Relaxed structures from a DFT study of interstitial B at the perfect 60° dislocation in Si (Fd-3m)

They can include metastable forms and reference structures, such as a clean host or a free molecule. Learned potentials proposed many of the starting structures, and made any amorphous part.

The defect in the dipole's cell (BSi576, charge -1), relaxed in r2SCAN:
577
Lattice="18.2425 -18.9558 -1.0481 21.6862 18.9558 0.6063 0 0 15.3992" pbc="T T T"
Si 23.959 -0.396 -0.221
Si 26.19 0.336 -0.231
Si 17.627 -2.759 -0.06
Si 19.832 -16.192 0.008
Si 22.112 -15.391 0.022
Si 15.477 -3.597 0.007
Si 22.115 -3.549 -0.027
Si 24.329 -2.745 -0.003
Si 15.493 -15.422 0.062
Si 15.647 -13.074 0.131
Si 22.279 -13.025 0.072
Si 24.549 -12.263 0.114
Si 17.851 -12.24 0.086
Si 17.896 -9.882 0.105
Si 24.596 -9.871 0.113
Si 20.107 -9.075 0.083
Si 13.498 -6.837 0.143
Si 20.056 -6.712 0.053
Si 26.847 -6.655 0.138
Si 15.64 -5.95 0.087
Si 22.268 -5.915 0.054
Si 11.293 -3.182 0.141
Si 13.539 -9.157 0.173
Si 26.848 -9.076 0.176
Si 29.105 -5.803 0.24
Si 29.125 -3.378 0.209
Si 11.339 -9.894 0.336
Si 10.888 -0.933 0.328
Si 31.531 -2.63 0.395
Si 9.124 -6.148 0.475
Si 38.802 -0.42 0.514
Si 32.316 -0.335 0.529
Si 6.909 -6.794 0.592
Si 9.137 -3.86 0.584
Si 34.566 0.408 0.565
Si 34.961 2.744 0.724
Si 4.979 -2.737 0.753
Si 30.809 3.812 0.918
Si 33.027 6.753 0.878
Si 5.427 -0.402 0.968
Si 7.702 0.316 1.036
Si 1.144 0.426 0.971
Si 30.811 6.104 0.996
Si 8.398 2.625 1.133
Si 28.599 9.851 1.121
Si 28.687 3.034 1.29
Si 10.837 3.292 1.34
Si 10.839 5.747 1.298
Si 24.312 5.901 1.338
Si 26.458 6.77 1.271
Si 13.083 9.061 1.323
Si 26.405 9.102 1.268
Si 24.293 13.079 1.339
Si 24.477 3.533 1.393
Si 17.673 5.914 1.424
Si 13.089 6.637 1.36
Si 19.884 6.714 1.413
Si 19.831 9.077 1.392
Si 15.336 9.864 1.377
Si 22.042 9.886 1.358
Si 22.087 12.246 1.388
Si 15.383 12.257 1.384
Si 17.653 13.026 1.416
Si 24.444 15.43 1.415
Si 15.62 2.727 1.488
Si 22.316 2.738 1.51
Si 17.828 3.549 1.5
Si 17.825 15.392 1.472
Si 20.104 16.199 1.476
Si 29.158 0.794 1.615
Si 13.973 -0.457 1.672
Si 20.578 -0.409 1.7
Si 16.112 0.39 1.657
Si 22.773 0.402 1.688
Si 18.766 -15.391 1.945
Si 18.759 -3.561 1.882
Si 14.374 -2.807 1.926
Si 20.945 -2.758 1.872
Si 27.189 -0.338 1.89
Si 16.533 -16.234 1.968
Si 18.937 -13.032 2.001
Si 21.174 -12.229 1.998
Si 21.223 -9.863 2.008
Si 16.803 -9.09 2.037
Si 23.46 -9.076 2.028
Si 16.742 -6.738 2.012
Si 23.422 -6.697 1.994
Si 18.926 -5.921 1.969
Si 25.657 -5.89 2.038
Si 12.361 -3.907 2.045
Si 25.552 -3.509 1.962
Si 14.595 -12.254 2.068
Si 14.62 -9.919 2.095
Si 27.975 -9.921 2.121
Si 12.434 -6.19 2.12
Si 27.802 -2.65 2.056
Si 30.239 -6.649 2.174
Si 10.238 -9.167 2.299
Si 32.518 -5.888 2.266
Si 32.651 -3.503 2.306
Si 10.228 -6.865 2.361
Si 34.993 -2.76 2.365
Si 31.348 0.689 2.43
Si 5.861 -5.963 2.539
Si 8.118 -2.95 2.544
Si 35.554 -0.44 2.473
Si 37.801 0.383 2.471
Si 5.929 -3.633 2.642
Si 34.006 3.626 2.683
Si 10.841 -0.898 2.773
Si 31.811 2.952 2.789
Si 34.078 5.952 2.777
Si 2.186 -0.385 2.898
Si 4.471 0.418 2.936
Si 8.562 -0.666 2.955
Si 4.956 2.752 2.995
Si 29.718 6.823 2.962
Si 29.698 9.127 3.024
Si 7.299 3.473 3.061
Si 7.421 5.863 3.096
Si 27.553 6.031 3.197
Si 9.707 6.602 3.202
Si 11.966 9.888 3.242
Si 25.313 9.924 3.187
Si 25.341 12.256 3.238
Si 12.143 2.626 3.319
Si 27.655 3.702 3.287
Si 14.279 5.879 3.304
Si 21.009 5.918 3.336
Si 16.512 6.695 3.334
Si 23.198 6.718 3.263
Si 16.475 9.073 3.308
Si 23.138 9.078 3.263
Si 18.711 9.865 3.316
Si 18.763 12.233 3.335
Si 20.998 13.045 3.319
Si 18.992 2.75 3.442
Si 25.559 2.79 3.364
Si 14.388 3.496 3.376
Si 21.176 3.559 3.414
Si 21.177 15.402 3.388
Si 23.417 16.237 3.366
Si 12.684 0.306 3.498
Si 17.233 -0.418 3.618
Si 19.403 0.404 3.598
Si 23.89 -0.399 3.688
Si 26.037 0.482 3.726
Si 22.109 -3.553 3.822
Si 17.635 -2.762 3.796
Si 24.324 -2.742 3.848
Si 19.832 -16.189 3.862
Si 15.496 -15.43 3.912
Si 22.109 -15.383 3.872
Si 22.278 -13.019 3.922
Si 17.853 -12.246 3.938
Si 20.105 -9.079 3.933
Si 20.051 -6.715 3.901
Si 15.642 -5.952 3.942
Si 22.263 -5.919 3.904
Si 15.488 -3.597 3.852
Si 11.217 -2.998 3.855
Si 15.646 -13.075 3.975
Si 24.548 -12.258 3.962
Si 17.894 -9.886 3.956
Si 24.596 -9.867 3.963
Si 26.851 -9.072 4.026
Si 13.514 -6.869 4.048
Si 26.844 -6.649 3.987
Si 29.097 -3.324 4.031
Si 13.549 -9.179 4.053
Si 29.099 -5.771 4.062
Si 11.342 -9.902 4.193
Si 31.533 -2.656 4.226
Si 9.134 -6.095 4.314
Si 32.183 -0.341 4.326
Si 6.918 -6.751 4.436
Si 9.13 -3.795 4.409
Si 38.825 -0.431 4.384
Si 34.487 0.398 4.378
Si 5.005 -2.741 4.617
Si 34.961 2.733 4.577
Si 33.026 6.746 4.734
Si 1.141 0.429 4.825
Si 30.821 3.791 4.771
Si 5.528 -0.415 4.858
Si 30.81 6.089 4.851
Si 7.873 0.294 4.973
Si 8.43 2.63 4.994
Si 28.599 9.896 4.969
Si 26.424 6.861 5.08
Si 26.392 9.173 5.096
Si 10.853 3.299 5.2
Si 10.846 5.75 5.155
Si 24.289 5.959 5.196
Si 13.096 6.633 5.217
Si 13.089 9.053 5.183
Si 19.829 9.08 5.237
Si 15.342 9.856 5.231
Si 22.036 9.899 5.187
Si 15.392 12.246 5.24
Si 22.086 12.256 5.228
Si 24.299 13.077 5.186
Si 15.602 2.728 5.331
Si 28.725 2.979 5.252
Si 17.813 3.546 5.341
Si 24.437 3.604 5.26
Si 17.665 5.913 5.269
Si 19.876 6.714 5.255
Si 17.661 13.015 5.27
Si 17.835 15.378 5.327
Si 24.46 15.431 5.271
Si 20.11 16.189 5.33
Si 22.293 2.761 5.354
Si 13.843 -0.5 5.492
Si 16.01 0.381 5.485
Si 22.685 0.417 5.542
Si 20.53 -0.41 5.553
Si 18.759 -3.567 5.736
Si 20.941 -2.755 5.722
Si 27.256 -0.317 5.672
Si 16.532 -16.233 5.823
Si 18.768 -15.394 5.801
Si 23.419 -6.697 5.845
Si 18.93 -5.925 5.822
Si 12.29 -3.735 5.809
Si 25.542 -3.502 5.811
Si 14.377 -2.808 5.764
Si 18.936 -13.035 5.856
Si 14.604 -12.275 5.924
Si 21.173 -12.231 5.852
Si 21.221 -9.864 5.861
Si 16.805 -9.092 5.889
Si 23.459 -9.076 5.88
Si 16.747 -6.738 5.864
Si 12.388 -6.06 5.937
Si 25.654 -5.884 5.889
Si 27.79 -2.636 5.893
Si 14.634 -9.949 5.955
Si 27.976 -9.913 5.972
Si 30.23 -6.613 6.016
Si 10.243 -9.14 6.14
Si 32.52 -5.882 6.111
Si 10.221 -6.838 6.202
Si 32.648 -3.497 6.157
Si 34.99 -2.762 6.209
Si 35.51 -0.434 6.296
Si 37.78 0.385 6.311
Si 31.391 0.654 6.273
Si 5.878 -5.949 6.399
Si 8.181 -2.945 6.42
Si 29.104 0.897 6.374
Si 5.975 -3.617 6.509
Si 34.017 3.622 6.539
Si 31.827 2.943 6.638
Si 34.083 5.95 6.629
Si 2.171 -0.389 6.736
Si 4.435 0.426 6.75
Si 4.955 2.756 6.838
Si 29.711 6.859 6.797
Si 8.766 -0.72 6.914
Si 7.299 3.488 6.902
Si 7.421 5.874 6.942
Si 29.702 9.158 6.864
Si 27.574 3.906 7.046
Si 27.501 6.189 7.006
Si 25.312 9.944 7.042
Si 9.708 6.61 7.051
Si 23.162 6.791 7.094
Si 23.122 9.131 7.106
Si 11.962 9.908 7.087
Si 25.351 12.274 7.093
Si 12.15 2.595 7.18
Si 25.55 2.827 7.18
Si 14.39 3.485 7.235
Si 14.281 5.869 7.162
Si 20.996 5.932 7.184
Si 16.514 6.688 7.189
Si 16.477 9.067 7.163
Si 18.714 9.86 7.169
Si 18.765 12.227 7.191
Si 21.002 13.031 7.175
Si 21.174 15.39 7.243
Si 23.409 16.23 7.213
Si 18.97 2.756 7.286
Si 21.147 3.569 7.256
Si 17.204 -0.417 7.44
Si 12.754 0.281 7.425
Si 19.371 0.409 7.439
Si 23.811 -0.392 7.5
Si 25.942 0.471 7.452
Si 17.626 -2.757 7.641
Si 19.835 -16.195 7.716
Si 22.115 -15.391 7.726
Si 15.477 -3.595 7.708
Si 22.106 -3.549 7.671
Si 24.314 -2.726 7.694
Si 15.497 -15.434 7.772
Si 15.644 -13.082 7.837
Si 22.281 -13.024 7.775
Si 24.552 -12.26 7.816
Si 17.849 -12.245 7.791
Si 17.893 -9.886 7.809
Si 24.598 -9.865 7.815
Si 20.104 -9.078 7.786
Si 13.5 -6.831 7.844
Si 20.051 -6.715 7.755
Si 26.845 -6.637 7.838
Si 15.642 -5.947 7.788
Si 22.262 -5.915 7.756
Si 11.296 -3.176 7.842
Si 13.544 -9.149 7.873
Si 26.852 -9.065 7.878
Si 29.093 -5.744 7.916
Si 29.091 -3.284 7.887
Si 11.344 -9.878 8.036
Si 10.891 -0.927 8.028
Si 31.538 -2.64 8.075
Si 9.127 -6.137 8.178
Si 38.807 -0.426 8.237
Si 32.233 -0.338 8.189
Si 34.511 0.391 8.242
Si 6.911 -6.775 8.296
Si 9.14 -3.851 8.286
Si 34.964 2.726 8.431
Si 4.981 -2.739 8.454
Si 30.801 3.854 8.583
Si 33.032 6.772 8.574
Si 5.431 -0.404 8.67
Si 7.706 0.316 8.737
Si 1.149 0.42 8.685
Si 30.814 6.139 8.684
Si 29.043 0.954 8.83
Si 8.4 2.625 8.834
Si 28.597 9.875 8.828
Si 26.403 6.883 8.95
Si 28.628 3.207 8.958
Si 10.84 3.293 9.042
Si 24.36 3.714 9.003
Si 10.841 5.748 9
Si 24.248 6.037 9.01
Si 13.085 9.066 9.03
Si 26.382 9.187 8.962
Si 24.296 13.073 9.042
Si 17.672 5.917 9.126
Si 13.092 6.639 9.064
Si 19.882 6.719 9.114
Si 19.831 9.081 9.094
Si 15.341 9.861 9.082
Si 22.041 9.891 9.06
Si 22.087 12.248 9.091
Si 15.388 12.254 9.093
Si 17.659 13.019 9.122
Si 24.447 15.426 9.118
Si 15.619 2.727 9.192
Si 22.267 2.771 9.19
Si 17.825 3.552 9.203
Si 17.828 15.385 9.183
Si 20.109 16.191 9.184
Si 13.974 -0.455 9.377
Si 20.515 -0.402 9.406
Si 27.17 -0.258 9.377
Si 16.113 0.391 9.364
Si 22.681 0.426 9.398
Si 18.759 -3.561 9.584
Si 14.375 -2.805 9.628
Si 20.944 -2.746 9.574
Si 16.53 -16.237 9.679
Si 18.765 -15.391 9.651
Si 18.938 -13.032 9.705
Si 21.175 -12.226 9.7
Si 21.226 -9.858 9.71
Si 16.796 -9.095 9.739
Si 23.463 -9.065 9.729
Si 16.739 -6.742 9.714
Si 23.427 -6.684 9.694
Si 18.924 -5.921 9.672
Si 25.66 -5.864 9.739
Si 12.363 -3.904 9.747
Si 25.548 -3.474 9.657
Si 14.577 -12.266 9.768
Si 14.611 -9.929 9.795
Si 27.976 -9.913 9.821
Si 12.436 -6.186 9.822
Si 27.776 -2.568 9.752
Si 30.222 -6.6 9.87
Si 10.241 -9.156 9.999
Si 32.513 -5.873 9.965
Si 32.629 -3.487 10.017
Si 31.149 0.694 9.992
Si 10.231 -6.857 10.064
Si 34.975 -2.758 10.066
Si 5.861 -5.959 10.248
Si 8.119 -2.947 10.247
Si 35.489 -0.43 10.174
Si 37.762 0.384 10.174
Si 5.931 -3.63 10.347
Si 31.761 2.91 10.433
Si 33.965 3.603 10.369
Si 10.843 -0.897 10.475
Si 34.055 5.933 10.469
Si 2.194 -0.391 10.606
Si 4.476 0.416 10.64
Si 8.565 -0.665 10.657
Si 4.96 2.752 10.697
Si 29.719 6.84 10.656
Si 29.705 9.141 10.727
Si 7.302 3.474 10.762
Si 7.424 5.865 10.797
Si 25.442 3.017 10.908
Si 27.559 3.892 10.9
Si 27.514 6.178 10.857
Si 9.71 6.607 10.901
Si 11.959 9.917 10.937
Si 25.309 9.935 10.914
Si 12.146 2.626 11.022
Si 14.283 5.878 11.007
Si 21.002 5.928 11.045
Si 16.516 6.694 11.041
Si 23.183 6.746 10.989
Si 16.478 9.073 11.015
Si 23.131 9.097 10.98
Si 18.715 9.863 11.023
Si 18.766 12.23 11.043
Si 25.34 12.264 10.954
Si 21.004 13.036 11.03
Si 25.876 0.749 11.051
Si 18.989 2.753 11.149
Si 14.393 3.495 11.081
Si 21.169 3.571 11.122
Si 21.179 15.394 11.097
Si 23.421 16.23 11.072
Si 12.686 0.307 11.203
Si 17.227 -0.421 11.332
Si 19.392 0.407 11.322
Si 23.87 -0.364 11.352
Si 22.131 -3.524 11.523
Si 17.633 -2.766 11.498
Si 19.834 -16.189 11.562
Si 15.471 -15.429 11.609
Si 22.111 -15.381 11.572
Si 22.281 -13.017 11.622
Si 17.847 -12.243 11.637
Si 20.109 -9.07 11.633
Si 20.061 -6.703 11.601
Si 15.632 -5.966 11.643
Si 22.276 -5.897 11.605
Si 15.485 -3.607 11.553
Si 11.217 -2.998 11.556
Si 24.355 -2.701 11.557
Si 15.637 -13.076 11.673
Si 24.55 -12.253 11.661
Si 17.896 -9.882 11.656
Si 24.599 -9.861 11.662
Si 26.852 -9.063 11.725
Si 13.502 -6.891 11.748
Si 26.846 -6.637 11.686
Si 13.524 -9.209 11.752
Si 29.082 -5.728 11.769
Si 29.063 -3.261 11.769
Si 11.312 -9.95 11.888
Si 31.49 -2.632 11.929
Si 9.134 -6.095 12.017
Si 32.018 -0.295 11.977
Si 6.92 -6.755 12.141
Si 9.131 -3.796 12.112
Si 38.809 -0.428 12.078
Si 34.378 0.416 12.062
Si 5.005 -2.74 12.32
Si 34.926 2.733 12.269
Si 30.72 3.634 12.43
Si 32.97 6.682 12.426
Si 1.131 0.43 12.52
Si 30.747 5.972 12.532
Si 5.532 -0.416 12.56
Si 7.876 0.294 12.675
Si 27.448 0.794 12.724
Si 8.433 2.631 12.695
Si 28.602 9.89 12.676
Si 28.529 2.9 12.756
Si 26.434 6.85 12.821
Si 26.397 9.165 12.822
Si 10.854 3.301 12.9
Si 10.846 5.752 12.853
Si 24.297 5.953 12.91
Si 13.095 6.64 12.912
Si 13.085 9.064 12.875
Si 19.831 9.076 12.947
Si 15.338 9.865 12.931
Si 22.042 9.887 12.916
Si 22.089 12.246 12.944
Si 15.383 12.257 12.943
Si 24.3 13.071 12.904
Si 15.609 2.726 13.038
Si 24.455 3.598 12.963
Si 17.67 5.91 12.978
Si 19.882 6.712 12.971
Si 17.655 13.02 12.971
Si 17.823 15.384 13.03
Si 24.462 15.426 12.98
Si 20.102 16.191 13.03
Si 22.307 2.768 13.058
Si 17.823 3.543 13.055
Si 13.841 -0.504 13.196
Si 16.009 0.377 13.196
Si 20.571 -0.403 13.262
Si 22.74 0.43 13.257
Si 18.767 -3.564 13.435
Si 20.951 -2.751 13.425
Si 16.522 -16.228 13.514
Si 18.761 -15.39 13.494
Si 21.175 -12.226 13.548
Si 23.434 -6.682 13.544
Si 18.933 -5.923 13.521
Si 12.287 -3.745 13.509
Si 25.584 -3.471 13.521
Si 14.374 -2.814 13.464
Si 18.937 -13.031 13.551
Si 14.588 -12.282 13.62
Si 21.227 -9.857 13.558
Si 16.8 -9.094 13.586
Si 23.465 -9.066 13.578
Si 16.748 -6.739 13.563
Si 12.382 -6.072 13.636
Si 25.671 -5.863 13.588
Si 14.627 -9.956 13.652
Si 27.975 -9.912 13.668
Si 30.224 -6.613 13.711
Si 27.83 -2.584 13.71
Si 10.235 -9.164 13.837
Si 32.507 -5.863 13.809
Si 10.216 -6.856 13.899
Si 32.63 -3.47 13.859
Si 34.972 -2.747 13.907
B 27.702 -0.596 13.996
Si 35.468 -0.415 13.97
Si 37.752 0.394 13.993
Si 31.378 0.638 14.037
Si 5.877 -5.953 14.102
Si 8.179 -2.947 14.12
Si 5.974 -3.621 14.211
Si 33.966 3.606 14.229
Si 31.76 2.923 14.345
Si 34.063 5.932 14.323
Si 2.168 -0.385 14.429
Si 4.433 0.429 14.446
Si 4.957 2.757 14.536
Si 29.72 6.806 14.492
Si 8.764 -0.722 14.615
Si 7.299 3.489 14.6
Si 7.421 5.874 14.64
Si 29.7 9.116 14.559
Si 27.541 6.061 14.709
Si 9.708 6.612 14.748
Si 27.622 3.745 14.755
Si 23.198 6.736 14.84
Si 23.14 9.09 14.829
Si 11.961 9.911 14.779
Si 25.324 9.919 14.77
Si 25.356 12.256 14.808
Si 29.352 0.026 14.859
Si 12.148 2.594 14.88
Si 25.596 2.703 14.865
Si 14.388 3.485 14.933
Si 14.278 5.87 14.858
Si 21.014 5.919 14.896
Si 16.512 6.689 14.889
Si 16.474 9.069 14.861
Si 18.71 9.861 14.871
Si 18.761 12.228 14.89
Si 20.997 13.034 14.877
Si 21.17 15.393 14.94
Si 23.405 16.235 14.911
Si 18.997 2.751 14.997
Si 21.182 3.559 14.977
Si 17.223 -0.417 15.143
Si 12.748 0.278 15.124
Si 19.401 0.404 15.147
